Relaxed surfaces of SrNbO3 (Pnma)

Miller indices refer to the conventional cell with roughly a = 5.7 Å, b = 8.1 Å, c = 5.7 Å. A slab's termination, or an adsorbate's site, needn't be the most stable one. Unless it was free, the lattice is the bulk crystal's, which may come from another functional.

A (201) slab (16 Nb, 48 O and 16 Sr atoms), relaxed in r2SCAN with the first 32 atoms held:
80
Lattice="8.0801 0 0 0 12.7263 0 0 0 25.5773" pbc="T T F"
O 0.128 6.934 11.018
O 3.912 6.934 11.018
Sr 6.06 2.516 11.395
O 2.02 9.06 11.358
Sr 2.02 2.576 11.516
Nb 0 8.909 11.456
Nb 4.04 8.909 11.456
O 6.06 8.759 11.553
O 4.168 10.884 11.893
O 7.952 10.884 11.893
O 4.168 4.256 12.026
O 7.952 4.256 12.026
Nb 0 0 12.728
Nb 4.04 0 12.728
O 6.06 0.169 12.666
Sr 6.06 6.332 12.667
Sr 2.02 6.394 12.788
O 2.02 12.558 12.789
O 0.128 8.47 13.429
O 3.912 8.47 13.429
O 0.128 1.842 13.562
O 3.912 1.842 13.562
O 2.02 3.968 13.902
Sr 6.06 10.15 13.939
Nb 0 3.817 14
Nb 4.04 3.817 14
O 6.06 3.666 14.097
Sr 2.02 10.21 14.06
O 4.168 5.792 14.437
O 7.952 5.792 14.437
O 4.168 11.89 14.57
O 7.952 11.89 14.57
Sr 2.02 3.974 8.004
O 0.289 5.96 8.439
O 3.751 5.96 8.439
O 0.083 12.133 8.595
O 3.957 12.133 8.595
O 2.02 1.505 8.863
Nb 4.047 1.193 9.037
Nb 8.073 1.193 9.037
Sr 6.06 7.519 9.024
O 6.06 1.186 9.14
Sr 2.02 7.598 9.139
O 4.079 3.267 9.352
O 8.041 3.267 9.352
O 4.208 9.204 9.525
O 7.912 9.204 9.525
Sr 6.06 11.19 9.769
Sr 2.02 11.364 10.026
Nb 4.06 5.087 10.137
Nb 8.06 5.087 10.137
O 6.06 5.287 10.17
O 2.02 4.911 10.338
O 0.156 0.952 10.948
O 3.885 0.952 10.948
O 6.06 7.808 15.094
Sr 2.02 1.083 15.22
Sr 6.06 1.101 15.171
O 2.02 7.432 15.295
Nb 0.02 7.608 15.317
Nb 4.02 7.608 15.317
O 0.041 9.474 16.033
O 3.999 9.474 16.033
O 0.15 4.005 16.189
O 3.89 4.005 16.189
Sr 6.06 5.163 16.42
O 2.02 11.48 16.385
Nb 0.011 11.433 16.468
Nb 4.029 11.433 16.468
O 6.06 11.241 16.615
Sr 2.02 5.433 16.927
O 4.096 0.552 17.081
O 8.024 0.552 17.081
O 4.324 6.91 17.077
O 7.796 6.91 17.077
Nb 0.012 2.504 17.322
Nb 4.028 2.504 17.322
O 6.06 2.661 17.27
O 2.02 2.489 17.431
Sr 6.06 8.742 17.458

A (101) slab (12 Nb, 36 O and 12 Sr atoms), relaxed in r2SCAN with the first 20 atoms held:
60
Lattice="8.0801 0 0 0 8.0468 0 0 0 25.7161" pbc="T T F"
Sr 6.06 1.962 11.724
Sr 6.06 5.986 11.723
Sr 2.02 2.058 11.819
O 0.128 4.231 11.771
O 3.912 4.231 11.771
Sr 2.02 6.081 11.82
O 4.168 7.836 11.772
O 7.952 7.836 11.772
O 2.02 0.109 13.643
O 4.168 2.009 13.574
O 7.952 2.009 13.574
O 6.06 4.16 13.671
Nb 0 4.02 13.783
Nb 4.04 4.02 13.783
Nb 0 8.043 13.783
Nb 4.04 8.043 13.783
O 2.02 3.88 13.895
O 6.06 7.931 13.924
O 0.128 6.031 13.993
O 3.912 6.031 13.993
O 0.258 0.247 7.819
O 3.782 0.247 7.819
Sr 6.06 1.951 7.804
O 4.316 3.772 7.811
O 7.804 3.772 7.811
Sr 6.06 5.706 7.843
Sr 2.02 2.067 7.9
Sr 2.02 6.302 7.941
O 4.167 6.038 9.524
O 7.953 6.038 9.524
O 6.06 0.155 9.624
O 2.02 4.145 9.553
Nb 4.044 0.012 9.745
Nb 8.077 0.012 9.745
Nb 0.003 4.018 9.744
Nb 4.038 4.018 9.744
O 0.136 2.017 10.013
O 3.904 2.017 10.013
O 6.06 3.94 9.977
O 2.02 7.89 9.959
O 0.094 0.161 15.788
O 3.946 0.161 15.788
O 4.132 3.858 15.789
O 7.989 3.858 15.789
Sr 6.06 1.969 15.908
Sr 2.02 6.027 15.925
Sr 6.06 6.013 15.875
Sr 2.02 2.03 15.954
O 4.044 6.027 17.644
O 8.076 6.027 17.644
Nb 0.011 0.007 17.705
Nb 4.029 0.007 17.705
O 2.02 4.019 17.687
Nb 4.058 3.998 17.709
Nb 8.062 3.998 17.709
O 6.06 8.035 17.675
O 6.06 4.022 17.81
O 2.02 8.028 17.81
O 4.041 2.004 17.865
O 8.079 2.004 17.865

A (131) slab (20 Nb, 60 O and 20 Sr atoms), relaxed in r2SCAN with the first 37 atoms held:
100
Lattice="8.0468 0 0 4.013 14.525 0 0 0 26.5912" pbc="T T F"
O 4.129 9.941 11.162
O 4.224 12.782 11.538
Nb 4.02 5.591 11.644
Nb 8.043 5.591 11.644
O 6.031 5.836 11.633
O 2.009 5.346 11.654
O 7.829 12.925 11.75
O 3.911 1.24 12.125
Sr 6.078 8.426 12.177
Sr 10.101 8.426 12.176
O 8.187 1.031 12.265
O 10.051 11.285 12.54
O 7.836 3.848 12.656
Nb 4.016 11.182 12.763
Nb 8.04 11.182 12.763
O 4.231 3.99 12.869
O 6.029 11.079 12.985
O 3.88 6.808 13.26
Sr 5.979 13.937 13.349
Sr 10.002 13.938 13.349
O 8.155 6.598 13.4
O 8.251 9.439 13.776
O 6.036 2.002 13.892
Nb 4.023 2.247 13.882
Nb 8.047 2.247 13.882
O 2.011 2.492 13.872
O 3.809 9.581 13.988
Sr 2.058 5.082 14.415
Sr 6.081 5.083 14.414
O 3.904 12.422 14.363
O 8.18 12.212 14.504
O 6.031 7.941 14.778
O 3.816 0.505 14.895
Nb 4.02 7.838 15.001
Nb 8.043 7.838 15.001
O 0.211 0.647 15.107
O 10.055 7.735 15.223
Sr 6.037 0.585 8.048
O 8.095 7.673 8.022
O 4.148 10.624 8.397
O 7.925 10.646 8.446
O 6.034 3.457 8.687
Sr 6.093 6.383 8.707
Nb 4.002 3.459 8.843
Nb 8.05 3.452 8.844
O 2.003 3.509 8.864
O 8.353 13.459 8.929
O 11.69 13.477 8.871
Sr 1.956 6.44 9.021
Sr 6.03 12.042 9.09
Nb 7.992 9.021 9.291
O 4.182 1.599 9.361
O 7.885 1.616 9.423
O 4.095 5.212 9.502
O 6.01 8.72 9.519
Nb 4.021 9.14 9.454
O 10.078 9.065 9.451
O 7.985 5.212 9.557
Sr 9.991 11.69 9.639
O 6.017 14.491 10.363
Nb 4.03 14.4 10.486
Nb 7.996 14.447 10.5
O 3.78 7.345 10.676
O 8.241 7.446 10.831
O 10.044 14.509 10.825
O 7.962 10.133 11.122
Sr 1.953 2.638 11.288
Sr 6.035 2.565 11.294
O 7.958 3.526 15.359
Sr 6.003 10.747 15.386
Sr 10.088 10.801 15.406
O 4.058 3.252 15.538
O 4.154 5.967 15.809
O 7.882 6.09 15.991
O 6.03 13.187 16
O 10.052 13.734 16.101
Nb 8.056 13.517 16.16
Nb 4.001 13.557 16.181
Sr 2.051 1.692 16.958
O 1.973 4.523 17.03
Nb 8.043 4.262 17.126
O 4.201 8.211 17.104
O 7.884 8.26 17.14
O 6.037 4.402 17.248
O 3.919 11.797 17.201
Nb 4.021 4.375 17.34
O 8.156 11.854 17.313
Sr 5.971 1.524 17.612
Sr 2.063 7.062 17.701
O 7.733 14.496 17.727
Sr 6.01 6.85 17.844
O 10.072 9.762 17.807
Nb 4.014 9.964 17.806
Nb 8.079 9.991 17.831
O 4.367 14.428 17.802
O 6.039 10.22 17.968
O 8.076 2.74 18.146
O 3.953 2.769 18.225
O 3.95 5.736 18.601
Sr 6.035 12.769 18.558

A (131) slab (20 Nb, 60 O and 20 Sr atoms), relaxed in r2SCAN with the first 41 atoms held:
100
Lattice="8.0468 0 0 4.013 14.525 0 0 0 28.0851" pbc="T T F"
O 10.049 14.422 11.761
O 7.899 10.151 12.036
Sr 1.962 2.756 12.125
Sr 5.986 2.755 12.125
O 4.129 9.941 12.176
O 6.031 5.836 12.648
O 4.224 12.782 12.552
O 2.009 5.346 12.668
Nb 4.02 5.591 12.658
Nb 8.043 5.591 12.658
O 7.829 12.925 12.764
O 3.911 1.24 13.139
Sr 6.078 8.426 13.191
Sr 10.101 8.426 13.19
O 8.187 1.031 13.28
O 10.051 11.285 13.554
O 7.836 3.848 13.671
Nb 4.016 11.182 13.777
Nb 8.04 11.182 13.777
O 4.231 3.99 13.883
O 6.029 11.079 13.999
O 3.88 6.808 14.274
O 8.155 6.598 14.414
Sr 5.979 13.937 14.363
Sr 10.002 13.938 14.363
O 8.251 9.439 14.79
O 6.036 2.002 14.906
Nb 4.023 2.247 14.896
Nb 8.047 2.247 14.896
O 2.011 2.492 14.886
O 3.809 9.581 15.002
Sr 2.058 5.082 15.429
Sr 6.081 5.083 15.429
O 3.904 12.422 15.377
O 8.18 12.212 15.518
O 6.031 7.941 15.792
O 3.816 0.505 15.909
Nb 4.02 7.838 16.015
Nb 8.043 7.838 16.015
O 0.211 0.647 16.121
O 10.055 7.735 16.238
O 8.074 1.877 8.027
O 3.932 5.277 8.633
Sr 6.047 0.637 8.825
Sr 2.015 0.671 8.851
O 8.062 7.401 9.076
O 6.035 3.441 9.192
Nb 4.046 3.539 9.296
Nb 8.03 3.188 9.356
O 1.995 3.326 9.445
O 4.108 10.784 9.611
O 3.895 13.817 9.755
Sr 1.982 6.138 9.928
Sr 5.962 6.159 9.861
O 8.142 13.331 9.94
O 4.191 1.611 10.324
Nb 7.98 8.74 10.363
O 6.012 8.798 10.389
O 10.062 9.028 10.396
Nb 3.972 9.155 10.453
O 7.901 1.894 10.749
O 7.966 4.719 10.782
Sr 10.013 11.762 10.807
Sr 6.093 11.794 10.881
O 4.103 4.207 11.177
O 2.027 0.107 11.341
O 3.883 7.169 11.358
Nb 4.032 0.008 11.484
Nb 4.019 14.489 11.544
O 8.25 7.425 11.82
O 7.935 3.66 16.344
Sr 9.978 10.701 16.547
Sr 6.147 10.75 16.567
O 4.104 3.104 16.776
O 4.131 5.89 16.771
Nb 4.033 13.334 17.062
O 10.095 13.626 17.141
O 6.029 13.336 17.168
O 7.887 6.276 17.324
Nb 8.057 13.493 17.342
O 7.979 9.191 17.465
Sr 2.11 1.644 17.623
Sr 6.025 1.645 17.663
O 2.006 4.465 18.104
O 4.146 8.11 18.138
O 3.965 11.688 18.1
Nb 8.054 4.24 18.189
Nb 4.056 4.639 18.194
O 8.144 11.784 18.322
O 6.036 4.377 18.352
O 4.028 0.367 18.555
O 8.108 2.49 18.825
Sr 9.976 7.154 18.914
Nb 4.057 9.892 18.866
O 10.136 9.806 19.049
O 6.006 9.944 19.141
Sr 6.144 7.066 19.153
Nb 8.063 9.929 19.212
O 3.962 5.731 19.664
O 8.067 8.282 20.09
